Relaxed structures from a DFT study of CF3 adsorbed on bare Ge(100), with buckled dimers (p(2×2))

They can include metastable forms and reference structures, such as a clean host or a free molecule. Learned potentials proposed many of the starting structures, and made any amorphous part.

A slab (CF3Ge56H16, net moment 1 μB), relaxed in r2SCAN+rVV10 with the first 32 atoms held:
76
Lattice="11.3135 0 0 0 11.3135 0 0 0 27" pbc="T T F"
H 3.683 0.842 5.007
H 9.322 0.855 5
H 4.815 1.974 5.007
H 10.459 1.992 5
H 0.855 3.665 5
H 6.498 3.683 5.007
H 1.992 4.802 5
H 7.63 4.815 5.007
H 3.665 6.511 5
H 9.34 6.498 5.007
H 4.802 7.649 5
H 10.472 7.63 5.007
H 0.842 9.34 5.007
H 6.511 9.322 5
H 1.974 10.472 5.007
H 7.649 10.459 5
Ge 2.828 0 5.938
Ge 8.485 0 5.938
Ge 0 2.828 5.938
Ge 5.657 2.828 5.938
Ge 2.828 5.657 5.938
Ge 8.485 5.657 5.938
Ge 0 8.485 5.938
Ge 5.657 8.485 5.938
Ge 1.414 1.414 7.353
Ge 7.071 1.414 7.353
Ge 4.243 4.243 7.353
Ge 9.899 4.243 7.353
Ge 1.414 7.071 7.353
Ge 7.071 7.071 7.353
Ge 4.243 9.899 7.353
Ge 9.899 9.899 7.353
Ge 11.305 0.011 8.757
Ge 8.525 2.79 8.759
Ge 2.783 2.874 8.762
Ge 0.014 5.643 8.762
Ge 5.646 5.666 8.757
Ge 2.867 8.445 8.759
Ge 8.45 8.52 8.76
Ge 5.662 11.308 8.764
Ge 4.216 1.44 10.089
Ge 7.085 4.226 10.082
Ge 9.885 7.085 10.086
Ge 1.43 9.884 10.082
Ge 9.929 1.402 10.254
Ge 1.396 4.261 10.274
Ge 4.255 7.042 10.254
Ge 7.057 9.914 10.252
Ge 5.66 2.827 11.475
Ge 8.52 5.616 11.458
Ge 0.04 8.448 11.459
Ge 2.829 11.309 11.476
Ge 8.48 0.013 11.697
Ge 11.309 2.826 11.733
Ge 2.831 5.661 11.733
Ge 5.644 8.491 11.697
Ge 7.152 7.026 13.002
Ge 9.946 9.819 13.002
Ge 1.578 1.458 13.072
Ge 7.111 1.563 13.063
Ge 4.201 4.08 13.072
Ge 9.75 4.222 13.056
Ge 1.435 7.22 13.057
Ge 4.095 9.86 13.063
Ge 4.971 0.686 13.835
Ge 6.357 4.886 13.862
Ge 0.772 10.615 13.862
Ge 10.84 6.13 14.148
Ge 9.064 7.908 14.278
Ge 3.283 2.376 14.686
Ge 8.086 3.237 14.685
Ge 2.42 8.885 14.685
F 0.903 4.695 16.136
C 11.283 5.676 16.071
F 10.208 5.234 16.76
F 0.465 6.73 16.754
